Relaxed point defects in ZnSiO3 (C2/c)

Each is one defect in a periodic cell, named by the atoms that it adds and removes. Nearby atoms may have rearranged, and its site needn't be the most stable one. Unless it was free, the lattice is the bulk crystal's, which may come from another functional.

One O vacancy (O47Si16Zn16, charge +2), loosely relaxed in r2SCAN:
79
Lattice="-9.7998 0 0.0223 -3.8957 0 9.846 -1.9479 9.2027 4.923" pbc="T T T"
Si -3.444 0.785 1.102
Zn -0.914 2.504 1.344
Si -6.358 0.63 1.663
O -2.013 0.838 1.822
O -6.578 2.168 1.962
O -4.684 0.218 2.212
O -2.388 4.286 2.517
O -9.828 2.395 3.028
O -4.891 3.909 3.173
Si -9.293 3.816 3.615
Zn -11.229 1.005 3.732
Zn -6.306 5.694 3.69
Zn -6.293 2.639 3.795
Si -3.375 3.851 3.769
O -7.799 3.813 4.248
O -2.876 2.417 4.312
O -7.809 7.007 4.328
O -10.315 4.298 4.791
O -5.348 8.926 4.808
O -8.344 0.262 5.005
O -3.365 4.888 5.038
O -5.89 2.24 5.601
O -5.906 5.355 5.609
O -10.824 6.742 5.55
O -10.858 0.757 5.654
Si -5.369 0.791 6.053
Si -10.306 5.3 6.081
Zn -7.369 6.594 6.147
Si -9.321 0.743 6.224
Zn -12.221 2.186 6.191
Zn -7.401 3.552 6.189
Si -4.399 5.32 6.227
Zn -2.505 7.968 6.16
O -3.83 0.752 6.596
O -8.789 5.309 6.694
O -8.815 2.172 6.772
O -3.909 6.746 6.823
O -6.313 0.267 7.275
O -11.298 4.758 7.253
O -4.388 4.255 7.471
O -9.261 8.892 7.455
O -6.944 6.963 7.99
O -11.791 8.419 8.032
O -11.858 2.359 8.096
O -6.902 3.744 8.113
Zn -3.497 1 8.542
Si -6.414 8.363 8.549
Zn -8.386 2.451 8.609
Si -11.294 3.803 8.585
Zn -8.402 5.566 8.631
Si -5.377 3.781 8.671
Zn -3.43 7.058 8.653
Si -10.279 8.426 8.665
O -4.886 8.441 9.043
O -9.764 3.806 9.17
O -9.76 7.005 9.231
O -4.81 2.369 9.297
O -12.25 4.417 9.749
O -7.395 8.988 9.675
O -10.199 0.304 9.95
O -5.36 4.808 9.957
O -7.908 2.193 10.456
O -12.793 6.863 10.517
O -7.868 5.417 10.556
Si -12.226 5.433 11.031
Zn -9.255 3.747 11.096
Si -6.34 5.391 11.133
Zn -9.272 6.819 11.086
Zn -4.401 8.28 11.075
O -10.697 5.454 11.62
O -5.793 6.807 11.688
O -13.208 4.873 12.21
O -11.244 8.902 12.409
O -8.721 7.016 12.932
O -13.777 8.504 13.114
Zn -15.089 7.029 13.543
Si -8.221 8.451 13.468
Si -12.222 8.434 13.627
O -6.688 8.521 14.112

One O vacancy (O47Si16Zn16, charge +1, atomic moments summing to 0.6 μB), loosely relaxed in r2SCAN:
79
Lattice="-9.7998 0 0.0223 -3.8957 0 9.846 -1.9479 9.2027 4.923" pbc="T T T"
Si -3.411 0.809 1.088
Zn -10.082 1.846 1.153
Si -6.352 0.638 1.651
O -1.989 0.78 1.815
O -6.576 2.171 1.974
O -4.672 0.235 2.198
O -2.424 4.458 2.637
O -9.806 2.38 2.999
O -4.926 3.924 3.205
Si -9.312 3.804 3.591
Zn -1.466 1.131 3.68
Zn -6.354 5.645 3.703
Zn -6.302 2.617 3.82
Si -3.409 3.9 3.805
O -7.805 3.82 4.229
O -2.916 2.443 4.311
O -7.801 7.016 4.334
O -10.312 4.241 4.812
O -8.338 0.256 4.997
O -3.406 4.875 5.111
O -10.818 6.719 5.5
O -10.851 0.789 5.618
O -5.896 2.255 5.638
O -5.939 5.367 5.647
Si -5.359 0.806 6.093
Si -10.305 5.294 6.066
Zn -2.476 7.993 6.131
Si -9.32 0.757 6.205
Zn -2.454 2.188 6.169
Zn -7.404 3.591 6.195
Zn -7.382 6.637 6.163
Si -4.435 5.343 6.284
O -3.834 0.776 6.671
O -8.788 5.322 6.681
O -8.795 2.175 6.769
O -3.924 6.779 6.826
O -6.343 0.214 7.245
O -11.29 4.808 7.268
O -4.43 4.298 7.534
O -9.218 8.885 7.468
O -6.944 6.999 8.003
O -11.752 8.387 8.014
O -11.817 2.387 8.055
O -6.951 3.813 8.136
Si -6.403 8.402 8.547
Zn -8.381 2.46 8.614
Si -11.288 3.825 8.578
Zn -8.358 5.546 8.634
Zn -3.419 7.109 8.642
Zn -13.188 0.986 8.692
Si -5.423 3.785 8.727
Si -10.256 8.415 8.66
O -4.878 8.479 9.045
O -4.946 2.323 9.228
O -9.765 3.819 9.174
O -9.731 6.998 9.226
O -12.266 4.398 9.748
O -7.364 9.049 9.675
O -10.2 0.303 9.94
O -5.379 4.837 9.979
O -7.924 2.206 10.469
O -12.791 6.863 10.505
O -7.881 5.406 10.578
Si -12.255 5.424 11.024
Zn -9.253 3.754 11.107
Zn -9.305 6.792 11.082
Zn -4.41 8.301 11.06
Si -6.345 5.411 11.153
O -10.724 5.426 11.609
O -5.814 6.868 11.623
O -13.226 4.906 12.229
O -11.256 8.916 12.392
O -8.828 6.993 12.93
O -13.762 8.474 13.084
Si -8.271 8.411 13.449
Zn -15.123 7.024 13.498
Si -12.22 8.432 13.614
O -6.758 8.372 14.073
O -9.267 8.964 14.625

One Zn vacancy (O48Si16Zn15, charge -1, atomic moments summing to 0.9 μB), loosely relaxed in r2SCAN:
79
Lattice="-9.7998 0 0.0223 -3.8957 0 9.846 -1.9479 9.2027 4.923" pbc="T T T"
O -8.878 0.712 0.716
Si -3.389 0.778 1.158
Si -7.384 0.78 1.322
O -1.892 0.715 1.762
O -6.826 2.204 1.858
O -4.395 0.263 2.347
O -2.448 4.341 2.633
O -4.946 3.769 3.19
O -9.561 2.291 3.373
Zn -11.117 1.193 3.567
Zn -6.386 2.437 3.711
Si -9.221 3.825 3.651
Zn -6.388 5.598 3.702
Si -3.435 3.802 3.8
O -7.689 3.94 4.237
O -2.861 2.379 4.308
O -7.77 7.03 4.318
O -10.253 4.412 4.775
O -8.273 0.195 5.091
O -3.431 4.811 5.085
O -10.79 0.792 5.584
O -5.929 2.216 5.576
O -10.838 6.829 5.573
O -5.911 5.438 5.653
Si -5.386 0.783 6.103
Si -10.274 5.41 6.074
Si -9.285 0.785 6.22
Zn -2.44 2.044 6.151
Zn -7.334 3.651 6.165
Zn -7.332 6.791 6.163
Zn -2.437 8.439 6.151
Si -4.396 5.412 6.253
O -3.881 0.784 6.737
O -8.742 2.216 6.75
O -8.759 5.439 6.672
O -3.833 6.833 6.752
O -6.397 0.192 7.232
O -11.241 4.808 7.242
O -9.266 8.964 7.532
O -4.418 4.417 7.554
O -11.814 2.379 8.017
O -6.898 7.027 8.009
O -6.979 3.939 8.092
O -11.755 8.39 8.122
Si -11.238 3.801 8.527
Si -6.338 8.442 8.547
Zn -8.282 2.435 8.611
Zn -8.278 5.597 8.62
Zn -13.187 7.097 8.621
Si -5.448 3.825 8.676
Si -10.243 8.41 8.711
Zn -3.549 1.187 8.758
O -5.102 2.29 8.944
O -9.725 3.765 9.134
O -9.698 6.978 9.231
O -4.845 8.357 9.174
O -12.225 4.342 9.693
O -7.323 9.001 9.719
O -10.275 0.269 9.975
O -5.377 4.755 10.008
O -7.845 2.201 10.466
O -12.767 6.761 10.476
O -7.867 5.368 10.583
Si -12.225 5.329 10.987
Zn -9.282 3.573 11.084
Zn -9.287 6.725 11.088
Zn -4.387 8.17 11.076
Si -6.344 5.328 11.185
O -10.702 5.367 11.587
O -5.802 6.761 11.696
O -13.191 4.759 12.167
O -11.245 9.002 12.45
O -8.865 6.979 12.94
O -13.72 8.361 12.997
Si -8.32 8.409 13.46
Zn -5.372 7.098 13.55
Si -12.228 8.444 13.625
O -6.807 8.391 14.045
O -9.296 8.963 14.64

One interstitial O atom (O49Si16Zn16, charge -2), loosely relaxed in r2SCAN:
81
Lattice="-9.7998 0 0.0223 -3.8957 0 9.846 -1.9479 9.2027 4.923" pbc="T T T"
O -6.438 0.106 0.259
O -8.913 0.797 0.765
Si -3.422 0.762 1.206
Zn -0.535 2.214 1.209
Si -7.401 0.783 1.376
O -1.882 0.797 1.722
O -6.799 2.22 1.801
O -4.391 0.248 2.419
O -2.477 4.198 2.55
O -9.765 2.387 3.081
O -4.937 3.824 3.224
Zn -6.329 2.471 3.648
Si -9.263 3.828 3.605
Zn -11.195 0.983 3.727
Zn -6.236 5.576 3.676
Zn -1.84 6.793 3.858
Si -3.406 3.848 3.958
O -2.784 2.311 4.113
O -7.754 3.816 4.215
O -7.79 6.934 4.294
O -3.272 5.499 4.512
O -10.254 4.413 4.764
O -5.423 8.909 4.874
O -8.389 0.103 5.213
O -6.057 2.084 5.483
O -5.797 5.402 5.595
O -10.692 6.852 5.636
O -10.875 0.794 5.704
O -3.829 3.699 5.711
Si -5.431 0.743 6.097
Zn -2.595 2.18 6.111
Zn -7.264 3.603 6.136
Si -4.178 5.318 6.068
Si -10.2 5.387 6.086
Zn -7.215 6.683 6.115
Zn -12.198 8.257 6.193
Si -9.38 0.772 6.331
O -3.701 6.826 6.601
O -3.911 0.751 6.671
O -8.676 5.329 6.669
O -8.771 2.203 6.776
O -11.189 4.784 7.242
O -6.414 0.348 7.341
O -9.365 9.081 7.659
O -4.378 4.873 7.769
O -11.738 2.333 8.034
O -6.954 7.001 7.985
O -6.805 3.794 8.065
O -11.874 8.436 8.178
Si -11.187 3.759 8.53
Zn -3.567 6.848 8.53
Zn -13.173 0.91 8.622
Zn -8.225 2.44 8.598
Zn -8.315 5.58 8.612
Si -6.377 8.38 8.588
Si -5.302 3.936 8.708
Si -10.361 8.418 8.767
O -9.662 3.785 9.131
O -4.718 2.493 9.165
O -9.779 6.964 9.175
O -4.877 8.26 9.187
O -12.15 4.322 9.72
O -7.379 8.847 9.795
O -5.401 4.814 10.068
O -12.768 6.758 10.429
O -7.865 2.163 10.462
O -7.906 5.376 10.569
Si -12.183 5.36 10.979
Zn -9.303 6.788 11.029
Zn -9.188 3.622 11.108
Zn -4.426 8.074 11.139
Si -6.399 5.308 11.235
O -10.674 5.411 11.589
O -5.88 6.741 11.768
O -13.168 4.813 12.152
O -11.328 9.016 12.573
O -8.906 7.109 12.855
O -13.822 8.344 13.089
Si -8.335 8.47 13.494
Si -12.314 8.355 13.696
O -6.803 8.484 14.049

One interstitial O atom (O49Si16Zn16, charge -1, atomic moments summing to 0.9 μB), loosely relaxed in r2SCAN:
81
Lattice="-9.7998 0 0.0223 -3.8957 0 9.846 -1.9479 9.2027 4.923" pbc="T T T"
O -6.442 0.103 0.257
O -8.92 0.785 0.769
Si -3.445 0.777 1.224
Zn -0.519 2.21 1.208
Si -7.403 0.782 1.374
O -1.915 0.846 1.783
O -6.817 2.229 1.789
O -4.407 0.283 2.454
O -2.488 4.197 2.518
O -9.772 2.393 3.086
O -4.939 3.812 3.202
Zn -6.346 2.453 3.638
Si -9.255 3.837 3.596
Zn -11.139 0.945 3.722
Zn -6.28 5.576 3.67
Si -3.425 3.901 3.894
Zn -1.786 6.806 3.851
O -2.695 2.414 4.183
O -7.745 3.825 4.208
O -7.787 6.929 4.301
O -3.208 5.45 4.586
O -10.244 4.432 4.748
O -5.408 8.914 4.9
O -8.402 0.116 5.217
O -6.074 2.054 5.468
O -5.758 5.38 5.578
O -10.681 6.861 5.644
O -10.879 0.864 5.695
O -3.914 3.604 5.669
Si -5.437 0.724 6.102
Zn -2.56 2.197 6.146
Zn -7.298 3.562 6.136
Si -4.161 5.314 6.087
Si -10.193 5.39 6.079
Zn -7.199 6.658 6.115
Zn -12.163 8.238 6.194
Si -9.382 0.784 6.338
O -3.69 6.82 6.628
O -3.904 0.769 6.654
O -8.675 5.324 6.67
O -8.772 2.207 6.793
O -11.21 4.765 7.203
O -6.406 0.331 7.357
O -4.342 4.794 7.729
O -9.361 9.094 7.668
O -11.765 2.343 8.029
O -6.929 6.995 7.975
O -6.801 3.785 8.05
O -11.871 8.458 8.181
Si -11.199 3.774 8.518
Zn -3.547 6.887 8.541
Zn -13.201 0.89 8.627
Zn -8.226 2.453 8.614
Zn -8.325 5.595 8.606
Si -6.38 8.378 8.593
Si -5.302 3.912 8.694
Si -10.351 8.428 8.775
O -9.677 3.794 9.111
O -4.731 2.473 9.174
O -9.783 6.971 9.183
O -4.871 8.292 9.193
O -12.162 4.341 9.702
O -7.38 8.812 9.814
O -5.394 4.827 10.034
O -12.773 6.772 10.429
O -7.886 2.175 10.476
O -7.909 5.38 10.55
Si -12.185 5.37 10.968
Zn -9.292 6.796 11.042
Zn -9.24 3.638 11.082
Zn -4.455 8.047 11.146
Si -6.401 5.311 11.196
O -10.672 5.409 11.577
O -5.888 6.729 11.772
O -13.168 4.812 12.137
O -11.347 9.015 12.566
O -8.892 7.085 12.881
O -13.829 8.331 13.088
Si -8.333 8.457 13.514
Si -12.318 8.349 13.699
O -6.797 8.465 14.068

One interstitial Zn atom (O48Si16Zn17, charge +2), loosely relaxed in r2SCAN:
81
Lattice="-9.7998 0 0.0223 -3.8957 0 9.846 -1.9479 9.2027 4.923" pbc="T T T"
O -8.86 0.832 0.714
Si -3.459 0.777 1.159
Zn -0.502 2.133 1.217
Si -7.339 0.774 1.316
O -1.933 0.818 1.752
O -6.814 2.18 1.904
O -4.435 0.298 2.381
O -2.414 4.382 2.606
O -9.911 2.393 3.137
O -4.917 3.764 3.205
Si -9.295 3.796 3.629
Zn -1.467 0.851 3.665
Zn -6.331 2.435 3.736
Zn -6.442 5.614 3.691
Si -3.416 3.924 3.798
O -7.784 3.769 4.244
O -7.869 6.993 4.317
O -2.842 2.605 4.596
O -10.263 4.279 4.93
O -5.435 8.882 4.863
O -8.222 0.214 5.025
O -3.461 5.035 5.015
O -10.791 6.844 5.488
O -10.75 0.727 5.599
O -5.838 2.172 5.617
O -5.986 5.434 5.633
Zn -10.996 2.651 5.932
Si -5.48 0.643 6.108
Si -10.24 5.483 6.114
Zn -2.46 8.196 6.143
Si -9.228 0.663 6.214
Zn -7.364 3.709 6.165
Si -4.472 5.495 6.209
Zn -7.355 6.864 6.156
Zn -3.783 2.657 6.368
O -3.959 0.721 6.721
O -8.871 2.184 6.715
O -8.727 5.435 6.696
O -3.923 6.852 6.846
O -6.49 0.19 7.287
O -11.251 4.984 7.294
O -4.442 4.288 7.391
O -9.275 8.874 7.454
O -11.893 2.568 7.748
O -6.833 6.999 7.992
O -6.925 3.777 8.082
O -11.78 8.395 8.101
Si -11.305 3.895 8.53
Si -6.347 8.436 8.545
Zn -13.143 0.921 8.63
Zn -8.378 2.443 8.597
Zn -8.252 5.647 8.631
Si -5.414 3.803 8.692
Zn -13.198 7.052 8.695
Si -10.241 8.379 8.668
O -9.812 3.731 9.133
O -4.825 8.471 9.143
O -4.796 2.399 9.173
O -9.737 6.951 9.225
O -12.309 4.376 9.714
O -7.387 8.885 9.728
O -10.258 0.292 9.94
O -5.375 4.849 9.937
O -7.875 2.191 10.43
O -12.765 6.82 10.532
O -7.881 5.343 10.559
Si -12.251 5.372 11.027
Zn -9.3 3.57 11.086
Si -6.354 5.381 11.142
Zn -9.31 6.69 11.086
Zn -4.4 8.278 11.073
O -10.723 5.328 11.603
O -5.83 6.824 11.639
O -13.23 4.845 12.233
O -11.212 8.891 12.431
O -8.877 6.943 12.945
O -13.769 8.479 13.024
Zn -5.406 7.075 13.481
Si -8.363 8.369 13.501
Si -12.243 8.433 13.618
O -6.83 8.382 14.068

One interstitial Si atom (O48Si17Zn16, charge +4), loosely relaxed in r2SCAN:
81
Lattice="-9.7998 0 0.0223 -3.8957 0 9.846 -1.9479 9.2027 4.923" pbc="T T T"
O -8.83 0.829 0.729
Si -3.261 0.793 1.1
Si -7.272 0.781 1.256
O -1.702 0.835 1.608
O -6.727 2.155 1.883
O -4.217 0.156 2.256
O -9.781 2.612 2.899
O -2.519 4.512 2.979
Zn -10.494 0.917 3.318
O -4.998 3.794 3.288
Zn -6.501 2.55 3.735
Si -9.342 3.964 3.668
Zn -6.42 5.677 3.737
Si -3.547 3.737 3.955
O -2.971 2.211 4.208
O -7.833 3.905 4.28
O -7.813 7.064 4.334
O -8.355 0.408 4.877
O -10.338 4.299 4.925
Si -2.673 0.969 5.169
O -10.865 0.904 5.449
O -3.618 4.393 5.486
O -5.949 2.365 5.639
O -10.922 6.745 5.559
O -6.018 5.52 5.679
Si -5.5 0.869 5.965
Zn -2.412 8.309 6.012
Si -9.303 0.807 6.16
Zn -7.513 3.703 6.222
Si -10.341 5.369 6.171
Zn -7.464 6.847 6.23
Si -4.565 5.531 6.332
O -3.807 1.015 6.391
O -3.792 6.892 6.65
O -8.805 2.179 6.804
O -8.826 5.441 6.763
Zn -3.628 3.03 7.033
O -6.319 0.178 7.137
O -9.149 8.845 7.378
O -11.331 4.953 7.497
O -4.561 4.733 7.802
O -11.835 2.383 7.938
O -11.63 8.336 8.032
O -6.797 6.984 8.108
O -7.025 3.873 8.166
Zn -12.529 6.562 8.292
Si -6.369 8.469 8.5
Zn -12.989 0.74 8.602
Si -10.097 8.427 8.648
Zn -8.343 2.338 8.674
Si -11.221 3.703 8.652
Zn -8.291 5.556 8.702
O -4.769 2.398 8.807
Si -5.549 3.827 8.795
O -9.713 3.712 9.186
O -9.599 7.059 9.313
O -4.908 8.699 9.387
O -7.413 9.171 9.544
O -10.289 0.368 9.774
O -12.237 4.054 9.914
O -12.633 6.572 10.207
O -5.451 4.358 10.337
O -7.736 2.231 10.502
O -7.913 5.24 10.665
Zn -14.038 2.367 10.81
Si -12.159 5.252 11.047
Zn -14.05 7.487 11.041
Zn -9.207 3.54 11.146
Zn -9.254 6.7 11.157
Si -6.448 5.206 11.342
O -10.661 5.338 11.64
O -5.863 6.689 11.631
O -11.313 8.858 12.223
O -13.212 5.084 12.296
O -13.762 8.341 12.869
O -8.754 6.962 12.985
Si -8.213 8.425 13.394
Zn -5.389 6.917 13.517
Si -12.23 8.428 13.518
O -6.647 8.476 13.885
O -9.17 9.045 14.543

One interstitial Si atom (O48Si17Zn16, charge +3, atomic moments summing to 0.6 μB), loosely relaxed in r2SCAN:
81
Lattice="-9.7998 0 0.0223 -3.8957 0 9.846 -1.9479 9.2027 4.923" pbc="T T T"
O -8.824 0.816 0.727
Si -3.266 0.793 1.091
Si -7.269 0.777 1.256
O -1.706 0.835 1.588
O -6.728 2.155 1.878
O -4.232 0.151 2.234
O -9.773 2.607 2.893
O -2.522 4.495 2.967
Zn -10.519 0.916 3.315
O -5.007 3.795 3.298
Zn -6.51 2.532 3.737
Si -9.342 3.959 3.665
Zn -6.416 5.666 3.741
Si -3.55 3.739 3.958
O -2.985 2.211 4.224
O -7.832 3.909 4.273
O -7.796 7.064 4.335
O -8.336 0.395 4.89
O -10.339 4.294 4.922
Si -2.665 0.964 5.188
O -10.847 0.921 5.45
O -3.61 4.43 5.471
O -5.97 2.351 5.634
O -10.921 6.74 5.566
O -6.025 5.508 5.689
Si -5.507 0.858 5.962
Zn -2.411 8.308 6.013
Si -9.294 0.809 6.161
Zn -7.498 3.705 6.22
Si -10.344 5.362 6.172
Zn -7.468 6.849 6.233
Si -4.564 5.542 6.329
O -3.826 0.984 6.4
O -3.807 6.911 6.644
O -8.791 2.183 6.801
O -8.825 5.431 6.757
Zn -3.613 3.024 7.025
O -6.336 0.155 7.124
O -9.144 8.844 7.381
O -11.331 4.944 7.494
O -4.554 4.751 7.804
O -11.82 2.375 7.957
O -11.624 8.335 8.03
O -6.8 6.985 8.105
O -7.021 3.886 8.17
Zn -12.548 6.571 8.3
Si -6.366 8.472 8.49
Zn -12.989 0.739 8.594
Si -10.095 8.425 8.649
Zn -8.337 2.347 8.671
Si -11.218 3.706 8.658
Zn -8.288 5.556 8.702
O -4.771 2.402 8.814
Si -5.539 3.836 8.79
O -9.707 3.725 9.191
O -9.593 7.053 9.309
O -4.9 8.711 9.35
O -7.418 9.171 9.53
O -10.269 0.366 9.787
O -12.236 4.058 9.919
O -12.633 6.583 10.221
O -5.45 4.374 10.33
O -7.739 2.235 10.503
O -7.919 5.238 10.672
Zn -14.035 2.361 10.807
Zn -14.059 7.523 11.04
Si -12.163 5.259 11.051
Zn -9.207 3.54 11.152
Zn -9.261 6.701 11.157
Si -6.448 5.209 11.34
O -10.664 5.336 11.643
O -5.87 6.692 11.632
O -11.307 8.866 12.233
O -13.218 5.084 12.298
O -13.757 8.333 12.902
O -8.758 6.952 12.992
Si -8.216 8.418 13.391
Zn -5.382 6.915 13.518
Si -12.221 8.429 13.527
O -6.655 8.472 13.885
O -9.179 9.05 14.529

O in place of one Zn atom (O49Si16Zn15, charge -2), loosely relaxed in r2SCAN:
80
Lattice="-9.7998 0 0.0223 -3.8957 0 9.846 -1.9479 9.2027 4.923" pbc="T T T"
O -8.87 0.685 0.705
Si -3.382 0.76 1.172
Si -7.395 0.777 1.327
O -1.91 0.648 1.791
O -6.82 2.197 1.865
O -4.42 0.238 2.33
O -2.443 4.426 2.603
O -4.93 3.775 3.196
O -9.502 2.26 3.398
Zn -11.076 1.203 3.551
Zn -6.396 2.44 3.718
Si -9.204 3.781 3.659
Zn -6.376 5.56 3.735
Si -3.405 3.832 3.776
O -2.821 2.411 4.269
O -7.673 3.941 4.263
O -7.777 7.025 4.326
O -10.23 4.403 4.78
O -8.275 0.17 5.118
O -3.427 4.793 5.102
O -10.796 0.792 5.616
O -5.923 2.18 5.574
O -10.79 6.819 5.609
O -5.901 5.393 5.701
Si -5.365 0.742 6.074
Zn -2.429 2.086 6.125
Si -10.242 5.385 6.082
Si -9.29 0.782 6.234
Zn -7.28 3.636 6.217
Zn -7.333 6.766 6.16
Zn -12.237 8.448 6.206
Si -4.382 5.354 6.309
O -3.839 0.748 6.651
O -8.73 5.394 6.695
O -8.713 2.197 6.776
O -3.826 6.773 6.805
O -6.351 0.113 7.203
O -11.218 4.784 7.239
O -9.279 8.963 7.543
O -4.402 4.325 7.584
O -11.829 2.383 8.016
O -6.913 7.016 7.992
O -6.945 3.903 8.185
O -11.764 8.368 8.155
Si -11.24 3.797 8.537
Si -6.339 8.424 8.528
Zn -8.263 2.422 8.641
Zn -8.247 5.592 8.644
Zn -13.231 1.013 8.706
O -5.184 2.024 8.685
Zn -13.206 7.082 8.669
Si -10.251 8.403 8.723
Si -5.406 3.865 8.807
O -9.733 3.733 9.154
O -9.698 6.971 9.236
O -4.86 8.347 9.171
O -12.209 4.413 9.681
O -7.343 8.976 9.686
O -5.433 5.169 9.868
O -10.252 0.276 9.995
O -4.915 2.817 9.984
O -7.847 2.187 10.5
O -12.753 6.798 10.541
O -7.906 5.401 10.616
Si -12.227 5.345 11.017
Zn -9.272 3.568 11.097
Zn -9.328 6.747 11.106
Zn -4.397 8.204 11.086
Si -6.362 5.457 11.169
O -10.703 5.363 11.612
O -5.859 6.873 11.76
O -13.186 4.753 12.185
O -11.247 8.991 12.463
O -8.889 6.958 12.969
O -13.733 8.401 13.042
Si -8.306 8.383 13.471
Zn -15.15 7.064 13.625
Si -12.223 8.452 13.65
O -6.809 8.334 14.079
O -9.294 8.975 14.623

O in place of one Zn atom (O49Si16Zn15, charge -4), loosely relaxed in r2SCAN:
80
Lattice="-9.7998 0 0.0223 -3.8957 0 9.846 -1.9479 9.2027 4.923" pbc="T T T"
O -6.416 0.047 0.305
O -8.917 0.681 0.744
Si -3.38 0.763 1.172
Si -7.451 0.733 1.386
O -1.894 0.666 1.755
O -6.818 2.162 1.832
O -4.407 0.427 2.419
O -2.424 4.634 2.756
O -4.876 3.726 3.172
O -9.525 2.211 3.435
Zn -11.085 1.077 3.59
Si -9.167 3.727 3.644
Zn -6.313 2.375 3.677
Zn -6.346 5.508 3.697
Si -3.355 3.869 3.788
O -7.622 3.877 4.225
O -7.749 6.958 4.225
O -2.783 2.445 4.316
O -10.149 4.412 4.759
O -5.413 8.855 4.863
O -3.44 4.835 5.098
O -8.35 0.055 5.222
O -5.913 2.167 5.562
O -10.86 6.785 5.553
O -10.825 0.782 5.681
O -5.909 5.407 5.678
Si -10.229 5.396 6.052
Zn -7.314 6.821 6.083
Si -5.369 0.769 6.179
Zn -2.485 2.064 6.181
Zn -7.202 3.65 6.174
Zn -2.481 8.307 6.23
Si -9.321 0.789 6.291
Si -4.389 5.346 6.306
O -3.837 0.696 6.713
O -8.704 2.225 6.714
O -8.733 5.502 6.666
O -3.871 6.78 6.818
O -6.402 0.099 7.248
O -11.181 4.728 7.195
O -4.352 4.258 7.492
O -9.373 9.016 7.663
O -6.968 7.211 7.894
O -11.816 2.352 8.061
O -6.96 4 8.092
O -11.841 8.286 8.215
O -5.216 2.204 8.535
Si -11.213 3.776 8.519
Zn -8.176 2.491 8.562
Zn -8.092 5.661 8.596
Si -6.351 8.538 8.56
Zn -3.649 1.215 8.832
Si -5.407 3.835 8.806
Zn -3.799 6.789 8.771
Si -10.338 8.336 8.794
O -9.718 3.712 9.136
O -9.667 6.929 9.241
O -4.848 8.47 9.159
O -5.319 5.571 9.362
O -12.188 4.412 9.655
O -7.344 8.988 9.767
O -7.92 2.101 10.399
O -5.596 3.667 10.486
O -7.734 5.322 10.531
O -12.653 6.797 10.572
Si -6.08 5.207 10.965
Si -12.142 5.335 11.004
Zn -9.185 3.557 11.056
Zn -9.12 6.625 11.069
Zn -14.178 8.198 11.12
O -10.605 5.297 11.567
O -5.621 6.697 11.603
O -13.084 4.681 12.157
O -11.283 9.128 12.605
O -8.883 6.928 12.954
O -13.743 8.322 13.057
Zn -5.43 6.952 13.49
Si -8.33 8.346 13.501
Si -12.268 8.399 13.678
O -6.823 8.289 14.071

O in place of one Zn atom (O49Si16Zn15, charge -1, atomic moments summing to 0.9 μB), loosely relaxed in r2SCAN:
80
Lattice="-9.7998 0 0.0223 -3.8957 0 9.846 -1.9479 9.2027 4.923" pbc="T T T"
O -6.348 0.256 0.179
O -8.854 0.701 0.719
Si -3.404 0.75 1.185
Si -7.38 0.78 1.356
O -1.913 0.712 1.772
O -6.805 2.207 1.867
O -4.428 0.229 2.354
O -2.452 4.417 2.6
O -4.934 3.784 3.204
O -9.496 2.248 3.406
Zn -11.076 1.21 3.558
Zn -6.382 2.435 3.725
Si -9.21 3.773 3.655
Zn -6.395 5.549 3.719
Si -3.412 3.834 3.783
Zn -11.26 7.006 3.822
O -7.672 3.947 4.248
O -2.829 2.415 4.279
O -7.793 6.998 4.327
O -10.236 4.401 4.774
O -5.403 8.951 4.8
O -3.403 4.837 5.078
O -8.269 0.156 5.156
O -10.805 0.767 5.639
O -5.919 2.173 5.581
O -10.739 6.827 5.632
O -5.884 5.432 5.678
Si -5.369 0.737 6.098
Zn -12.218 2.088 6.141
Si -10.239 5.372 6.083
Zn -7.322 3.614 6.189
Zn -7.342 6.743 6.167
Zn -2.447 8.509 6.174
Si -9.298 0.776 6.251
Si -4.362 5.437 6.251
O -3.831 0.745 6.664
O -8.723 5.342 6.7
O -8.73 2.201 6.789
O -3.809 6.835 6.786
O -11.232 4.781 7.235
O -6.345 0.149 7.262
O -4.402 4.415 7.557
O -9.259 8.988 7.582
O -11.805 2.369 8.013
O -6.93 6.987 8.012
O -6.928 3.873 8.162
O -11.774 8.442 8.153
Si -11.249 3.797 8.534
Si -6.357 8.401 8.547
Zn -8.366 5.615 8.648
Zn -12.993 0.809 8.657
O -5.004 1.807 8.692
Zn -8.32 2.411 8.651
Si -5.455 4.136 8.738
Zn -13.172 7.133 8.652
Si -10.264 8.433 8.732
O -9.735 3.776 9.153
O -9.765 6.973 9.226
O -4.874 8.322 9.179
O -4.881 2.784 9.607
O -12.244 4.381 9.675
O -7.345 8.943 9.73
O -5.416 5.174 9.957
O -7.849 2.183 10.488
O -12.759 6.786 10.527
O -7.915 5.436 10.606
Si -12.239 5.33 11.005
Zn -9.293 3.584 11.108
Zn -9.38 6.767 11.099
Zn -4.386 8.178 11.084
Si -6.407 5.496 11.224
O -10.711 5.339 11.59
O -5.866 6.892 11.802
O -13.195 4.742 12.178
O -11.243 8.994 12.488
O -8.912 6.96 12.948
O -13.725 8.405 13.065
Si -8.313 8.358 13.49
Si -12.203 8.439 13.676
O -6.819 8.268 14.1
